Relaxed structures: Pnnm PtGe2(110) on Pmc21 AlInN2(100) [wurtzite (11-20)]

4 cells of PtGe2(110) on 3 of AlInN2(100), with [001] along [010]; the film is strained by −2.0% and −5.0% in the plane and +2.6% along its normal. The learned potential PET-MAD placed the film on the substrate, for up to three pairs of terminations. DFT then relaxed up to 6 Å on each side of the interface, with the rest of the substrate held and the rest of the film rigid, and the same atoms of each slab alone.

The interface (36 Al, 48 Ge, 36 In, 72 N and 24 Pt atoms), relaxed in r2SCAN+rVV10:
216
Lattice="0 5.7621 0 -16.1045 0 0 0 0 44.8" pbc="T T F"
N -14.281 2.096 6.601
N -8.913 2.096 6.601
N -3.545 2.096 6.601
N -11.597 3.668 6.6
N -6.228 3.668 6.6
N -0.86 3.668 6.6
Al -16.03 2.176 6.915
Al -10.662 2.176 6.915
Al -5.294 2.176 6.915
Al -13.345 3.588 6.915
Al -7.977 3.588 6.915
Al -2.609 3.588 6.915
In -13.446 0.976 8.185
In -8.078 0.976 8.185
In -2.71 0.976 8.185
In -10.763 4.79 8.186
In -5.394 4.79 8.186
In -0.026 4.79 8.186
N -11.272 1.093 8.308
N -5.904 1.093 8.308
N -0.536 1.093 8.308
N -13.955 4.671 8.308
N -8.587 4.671 8.308
N -3.219 4.671 8.308
Al -16.089 1.969 9.944
Al -10.721 1.969 9.944
Al -5.353 1.969 9.944
N -14.203 2.084 9.896
N -8.835 2.084 9.896
N -3.467 2.084 9.896
N -11.517 3.679 9.895
N -6.149 3.679 9.895
N -0.781 3.679 9.895
Al -13.404 3.794 9.944
Al -8.036 3.794 9.944
Al -2.668 3.794 9.944
In -13.416 1.014 11.557
In -8.048 1.014 11.557
In -2.68 1.014 11.557
N -11.235 1.093 11.557
N -5.867 1.093 11.557
N -0.499 1.093 11.557
In -16.101 4.748 11.557
N -13.919 4.669 11.557
In -10.732 4.748 11.557
N -8.551 4.669 11.557
In -5.364 4.748 11.557
N -3.183 4.669 11.557
Al -16.093 1.957 13.201
Al -10.725 1.957 13.201
Al -5.357 1.957 13.201
N -14.217 2.109 13.201
N -8.849 2.109 13.201
N -3.481 2.109 13.201
N -11.533 3.653 13.201
N -6.164 3.653 13.201
N -0.796 3.653 13.201
Al -13.409 3.805 13.201
Al -8.041 3.805 13.201
Al -2.673 3.805 13.201
In -13.416 1.014 14.845
In -8.048 1.014 14.845
In -2.68 1.014 14.845
N -11.235 1.093 14.845
N -5.867 1.093 14.845
N -0.499 1.093 14.845
In -16.101 4.748 14.845
N -13.919 4.669 14.845
In -10.732 4.748 14.845
N -8.551 4.669 14.845
In -5.364 4.748 14.845
N -3.183 4.669 14.845
Al -16.093 1.957 16.489
Al -10.725 1.957 16.489
Al -5.357 1.957 16.489
N -14.217 2.109 16.489
N -8.849 2.109 16.489
N -3.481 2.109 16.489
N -11.533 3.653 16.489
N -6.164 3.653 16.489
N -0.796 3.653 16.489
Al -13.409 3.805 16.489
Al -8.041 3.805 16.489
Al -2.673 3.805 16.489
In -13.416 1.014 18.133
In -8.048 1.014 18.133
In -2.68 1.014 18.133
N -11.235 1.093 18.133
N -5.867 1.093 18.133
N -0.499 1.093 18.133
In -16.101 4.748 18.133
N -13.919 4.669 18.133
In -10.732 4.748 18.133
N -8.551 4.669 18.133
In -5.364 4.748 18.133
N -3.183 4.669 18.133
Al -16.093 1.957 19.777
Al -10.725 1.957 19.777
Al -5.357 1.957 19.777
N -14.217 2.109 19.777
N -8.849 2.109 19.777
N -3.481 2.109 19.777
N -11.533 3.653 19.777
N -6.164 3.653 19.777
N -0.796 3.653 19.777
Al -13.409 3.805 19.777
Al -8.041 3.805 19.777
Al -2.673 3.805 19.777
In -13.433 1.008 21.43
In -8.059 1.032 21.438
In -2.691 0.988 21.433
N -11.257 1.091 21.399
N -5.88 1.084 21.384
N -0.511 1.103 21.427
N -3.211 4.647 21.409
N -13.936 4.676 21.375
N -8.558 4.69 21.426
In -5.386 4.747 21.437
In -10.739 4.756 21.437
In -0.004 4.764 21.42
Al -5.335 1.936 22.99
Al -10.765 1.971 23.017
Al -13.409 3.803 22.974
Al -2.703 3.754 23.029
N -3.459 2.041 23.107
Al -0.021 1.992 23.059
N -14.244 2.115 23.077
N -8.898 2.148 23.059
N -6.221 3.613 23.074
N -11.536 3.671 23.08
N -0.822 3.687 23.064
Al -8.102 3.841 23.083
N -5.929 1.018 24.499
N -14.01 4.706 24.497
N -11.339 1.044 24.583
N -3.311 4.615 24.593
N -0.546 1.173 24.717
N -8.621 4.77 24.73
In -13.575 1.042 24.783
In -8.104 1.191 24.765
In -5.594 4.657 24.768
In -0.077 4.701 24.765
In -2.705 0.958 24.904
In -10.802 4.661 24.909
Ge -13.142 4.058 26.093
Ge -5.026 1.356 26.15
Ge -3.492 3.644 26.244
Ge -11.191 1.856 26.308
Ge -0.086 1.723 26.595
Ge -8.165 4.636 26.709
Ge -8.057 1.939 27.218
Pt -13.733 1.904 27.288
Ge -0.056 4.622 27.306
Pt -5.687 4.793 27.442
Pt -9.86 0.4 28.024
Pt -1.77 0.529 28.057
Pt -9.944 3.307 28.106
Pt -1.938 3.341 28.154
Pt -13.953 4.865 28.227
Pt -5.908 1.974 28.29
Ge -3.685 4.915 28.915
Ge -11.8 1.838 28.959
Ge -11.682 4.808 29.028
Ge -3.634 1.886 29.121
Ge -6.522 0.383 30.015
Ge -14.548 0.69 29.981
Ge -14.547 3.296 30.019
Ge -6.501 3.548 30.019
Ge -8.947 0.476 30.383
Ge -0.861 0.519 30.397
Ge -8.937 3.399 30.38
Ge -0.875 3.367 30.385
Ge -11.842 1.944 31.428
Ge -3.786 4.829 31.385
Ge -3.762 1.943 31.504
Ge -11.813 4.827 31.451
Pt -13.617 0.507 32.383
Pt -5.564 0.507 32.383
Pt -9.59 1.946 32.384
Pt -1.538 1.946 32.384
Pt -13.617 3.388 32.383
Pt -5.564 3.388 32.383
Pt -9.59 4.827 32.384
Pt -1.538 4.827 32.384
Ge -15.405 1.948 33.243
Ge -7.352 1.948 33.243
Ge -15.405 4.829 33.243
Ge -7.352 4.829 33.243
Ge -10.238 0.503 34.403
Ge -2.186 0.503 34.403
Ge -10.238 3.384 34.403
Ge -2.186 3.384 34.403
Ge -12.643 0.502 34.722
Ge -4.591 0.502 34.722
Ge -12.643 3.384 34.722
Ge -4.591 3.384 34.722
Ge -15.509 1.943 35.662
Ge -7.457 1.943 35.662
Ge -15.509 4.824 35.662
Ge -7.457 4.824 35.662
Pt -9.175 0.503 36.707
Pt -1.123 0.503 36.707
Pt -13.306 1.944 36.695
Pt -5.253 1.944 36.695
Pt -9.175 3.384 36.707
Pt -1.123 3.384 36.707
Pt -13.306 4.825 36.695
Pt -5.253 4.825 36.695
Ge -11.033 1.944 37.49
Ge -2.981 1.944 37.49
Ge -11.033 4.825 37.49
Ge -2.981 4.825 37.49
Ge -14.992 0.505 38.208
Ge -6.939 0.505 38.208
Ge -14.992 3.386 38.208
Ge -6.939 3.386 38.208

The strained slab of Pnnm PtGe2(110) alone (48 Ge and 24 Pt atoms), relaxed in r2SCAN+rVV10:
72
Lattice="0 5.7621 0 -16.1045 0 0 0 0 25.6" pbc="T T F"
Ge -12.21 0.518 7.061
Ge -4.158 0.518 7.061
Ge -12.21 3.399 7.061
Ge -4.158 3.399 7.061
Ge -8.123 1.958 7.657
Ge -0.071 1.958 7.657
Ge -8.123 4.839 7.657
Ge -0.071 4.84 7.658
Pt -9.98 0.518 8.474
Pt -1.928 0.518 8.474
Pt -13.914 1.959 8.457
Pt -5.861 1.959 8.457
Pt -9.98 3.399 8.474
Pt -1.928 3.399 8.474
Pt -13.914 4.84 8.457
Pt -5.861 4.84 8.457
Ge -11.708 1.959 9.515
Ge -3.656 1.959 9.515
Ge -11.708 4.84 9.515
Ge -3.656 4.84 9.515
Ge -14.58 0.518 10.444
Ge -6.527 0.519 10.444
Ge -14.58 3.399 10.444
Ge -6.527 3.399 10.444
Ge -8.925 0.517 10.791
Ge -0.873 0.517 10.791
Ge -8.925 3.399 10.791
Ge -0.873 3.399 10.791
Ge -11.817 1.96 11.927
Ge -3.765 1.96 11.926
Ge -11.817 4.841 11.927
Ge -3.765 4.841 11.927
Pt -13.612 0.52 12.802
Pt -5.56 0.52 12.802
Pt -9.586 1.958 12.802
Pt -1.534 1.958 12.802
Pt -13.612 3.401 12.802
Pt -5.56 3.401 12.802
Pt -9.586 4.839 12.802
Pt -1.534 4.839 12.802
Ge -15.4 1.96 13.662
Ge -7.348 1.96 13.662
Ge -15.4 4.841 13.662
Ge -7.348 4.841 13.662
Ge -10.234 0.516 14.822
Ge -2.182 0.516 14.822
Ge -10.234 3.397 14.822
Ge -2.182 3.397 14.822
Ge -12.639 0.515 15.14
Ge -4.586 0.515 15.14
Ge -12.639 3.396 15.14
Ge -4.586 3.396 15.14
Ge -15.505 1.955 16.08
Ge -7.453 1.955 16.08
Ge -15.505 4.836 16.08
Ge -7.453 4.836 16.08
Pt -9.171 0.515 17.126
Pt -1.119 0.515 17.126
Pt -13.301 1.957 17.113
Pt -5.249 1.957 17.113
Pt -9.171 3.396 17.126
Pt -1.119 3.396 17.126
Pt -13.301 4.838 17.113
Pt -5.249 4.838 17.113
Ge -11.029 1.957 17.909
Ge -2.977 1.957 17.909
Ge -11.029 4.838 17.909
Ge -2.977 4.838 17.909
Ge -14.987 0.517 18.626
Ge -6.935 0.517 18.626
Ge -14.987 3.398 18.626
Ge -6.935 3.398 18.626

The interface (36 Al, 48 Ge, 36 In, 72 N and 24 Pt atoms), relaxed in r2SCAN+rVV10:
216
Lattice="0 5.7621 0 -16.1045 0 0 0 0 44.8" pbc="T T F"
N -11.294 1.071 6.638
N -5.925 1.071 6.638
N -0.557 1.071 6.638
N -13.979 4.695 6.641
N -8.611 4.695 6.641
N -3.243 4.695 6.641
In -13.349 0.914 6.68
In -7.981 0.914 6.68
In -2.613 0.914 6.68
In -16.035 4.851 6.678
In -10.666 4.851 6.678
In -5.298 4.851 6.678
Al -10.748 1.951 8.2
Al -5.379 1.951 8.2
Al -0.011 1.951 8.2
N -14.235 2.113 8.184
N -8.867 2.113 8.184
N -3.499 2.113 8.184
N -11.55 3.653 8.183
N -6.182 3.653 8.183
N -0.814 3.653 8.183
Al -13.431 3.813 8.2
Al -8.063 3.813 8.2
Al -2.695 3.813 8.2
In -13.43 1.01 9.863
In -8.062 1.01 9.863
In -2.693 1.01 9.863
N -11.246 1.095 9.866
N -5.878 1.095 9.866
N -0.51 1.095 9.866
N -13.929 4.669 9.868
N -8.561 4.669 9.868
N -3.193 4.669 9.868
In -10.745 4.753 9.864
In -5.377 4.753 9.864
In -0.009 4.753 9.864
Al -16.093 1.957 11.499
Al -10.725 1.957 11.499
Al -5.357 1.957 11.499
N -14.217 2.109 11.499
N -8.849 2.109 11.499
N -3.481 2.109 11.499
N -11.533 3.653 11.499
N -6.164 3.653 11.499
N -0.796 3.653 11.499
Al -13.409 3.805 11.499
Al -8.041 3.805 11.499
Al -2.673 3.805 11.499
In -13.416 1.014 13.143
In -8.048 1.014 13.143
In -2.68 1.014 13.143
N -11.235 1.093 13.143
N -5.867 1.093 13.143
N -0.499 1.093 13.143
In -16.101 4.748 13.143
N -13.919 4.669 13.143
In -10.732 4.748 13.143
N -8.551 4.669 13.143
In -5.364 4.748 13.143
N -3.183 4.669 13.143
Al -16.093 1.957 14.787
Al -10.725 1.957 14.787
Al -5.357 1.957 14.787
N -14.217 2.109 14.787
N -8.849 2.109 14.787
N -3.481 2.109 14.787
N -11.533 3.653 14.787
N -6.164 3.653 14.787
N -0.796 3.653 14.787
Al -13.409 3.805 14.787
Al -8.041 3.805 14.787
Al -2.673 3.805 14.787
In -13.416 1.014 16.431
In -8.048 1.014 16.431
In -2.68 1.014 16.431
N -11.235 1.093 16.431
N -5.867 1.093 16.431
N -0.499 1.093 16.431
In -16.101 4.748 16.431
N -13.919 4.669 16.431
In -10.732 4.748 16.431
N -8.551 4.669 16.431
In -5.364 4.748 16.431
N -3.183 4.669 16.431
Al -16.093 1.957 18.075
Al -10.725 1.957 18.075
Al -5.357 1.957 18.075
N -14.217 2.109 18.075
N -8.849 2.109 18.075
N -3.481 2.109 18.075
N -11.533 3.653 18.075
N -6.164 3.653 18.075
N -0.796 3.653 18.075
Al -13.409 3.805 18.075
Al -8.041 3.805 18.075
Al -2.673 3.805 18.075
In -13.416 1.014 19.719
In -8.048 1.014 19.719
In -2.68 1.014 19.719
N -11.235 1.093 19.719
N -5.867 1.093 19.719
N -0.499 1.093 19.719
In -16.101 4.748 19.719
N -13.919 4.669 19.719
In -10.732 4.748 19.719
N -8.551 4.669 19.719
In -5.364 4.748 19.719
N -3.183 4.669 19.719
Al 0.001 1.962 21.344
N -8.85 2.105 21.344
N -0.798 3.657 21.343
Al -8.051 3.8 21.344
Al -10.726 1.963 21.35
Al -5.341 1.974 21.353
N -14.214 2.089 21.388
N -3.46 2.091 21.407
N -11.513 3.671 21.407
N -6.161 3.673 21.388
Al -13.393 3.788 21.353
Al -2.674 3.799 21.35
N -0.558 1.087 22.944
N -8.61 4.674 22.945
In -13.417 0.981 23.044
In -8.045 0.983 22.959
N -11.258 1.09 22.975
N -5.861 1.116 22.978
N -13.914 4.646 22.978
N -3.205 4.673 22.975
In -16.098 4.779 22.958
In -5.364 4.781 23.044
In -2.734 1.016 23.139
In -10.786 4.747 23.138
Al -10.718 1.94 24.578
Al -0.073 1.935 24.556
Al -5.479 1.982 24.644
N -8.844 2.098 24.569
N -0.791 3.663 24.568
Al -13.531 3.779 24.644
Al -8.125 3.826 24.557
Al -2.665 3.823 24.578
N -14.269 2.05 24.671
N -6.217 3.711 24.671
N -3.58 2.136 24.815
N -11.632 3.627 24.814
Ge -7.714 1.235 25.977
Ge -15.765 4.525 25.976
Ge -14.209 1.351 26.476
Ge -6.155 4.407 26.477
Pt -0.589 0.987 26.75
Ge -3.042 1.742 26.693
Ge -11.094 4.025 26.69
Pt -8.639 4.772 26.753
Ge -10.806 0.909 26.863
Ge -2.746 4.864 26.859
Pt -4.76 0.127 27.959
Pt -12.814 5.63 27.959
Pt -8.787 1.668 28.143
Pt -12.826 2.75 28.075
Pt -4.778 3.006 28.076
Pt -0.734 4.088 28.141
Ge -7.07 0.128 28.953
Ge -15.19 2.537 28.965
Ge -7.14 3.221 28.966
Ge -15.124 5.63 28.954
Ge -12.186 1.312 30.032
Ge -4.101 1.506 29.989
Ge -12.154 4.25 29.989
Ge -4.133 4.443 30.031
Ge -9.782 1.446 30.386
Ge -1.636 1.467 30.365
Ge -9.69 4.283 30.366
Ge -1.73 4.305 30.385
Ge -6.886 0.016 31.433
Ge -14.925 2.846 31.414
Ge -6.873 2.909 31.414
Ge -14.938 5.738 31.433
Pt -13.138 1.437 32.384
Pt -5.086 1.437 32.384
Pt -9.112 2.876 32.385
Pt -1.059 2.876 32.385
Pt -13.138 4.318 32.384
Pt -5.086 4.318 32.384
Pt -9.112 5.757 32.385
Pt -1.059 5.757 32.385
Ge -11.35 2.878 33.244
Ge -3.298 2.878 33.244
Ge -11.35 5.759 33.244
Ge -3.298 5.759 33.244
Ge -8.464 1.433 34.404
Ge -0.412 1.433 34.404
Ge -8.464 4.314 34.404
Ge -0.412 4.314 34.404
Ge -14.111 1.433 34.723
Ge -6.059 1.433 34.723
Ge -14.111 4.314 34.723
Ge -6.059 4.314 34.723
Ge -11.245 2.873 35.663
Ge -3.193 2.873 35.663
Ge -11.245 5.754 35.663
Ge -3.193 5.754 35.663
Pt -9.527 1.433 36.708
Pt -1.475 1.433 36.708
Pt -13.449 2.874 36.696
Pt -5.397 2.874 36.696
Pt -9.527 4.314 36.708
Pt -1.475 4.314 36.708
Pt -13.449 5.755 36.696
Pt -5.397 5.755 36.696
Ge -15.721 2.874 37.491
Ge -7.669 2.874 37.491
Ge -15.721 5.755 37.491
Ge -7.669 5.755 37.491
Ge -11.763 1.435 38.208
Ge -3.71 1.435 38.208
Ge -11.763 4.316 38.208
Ge -3.71 4.316 38.208
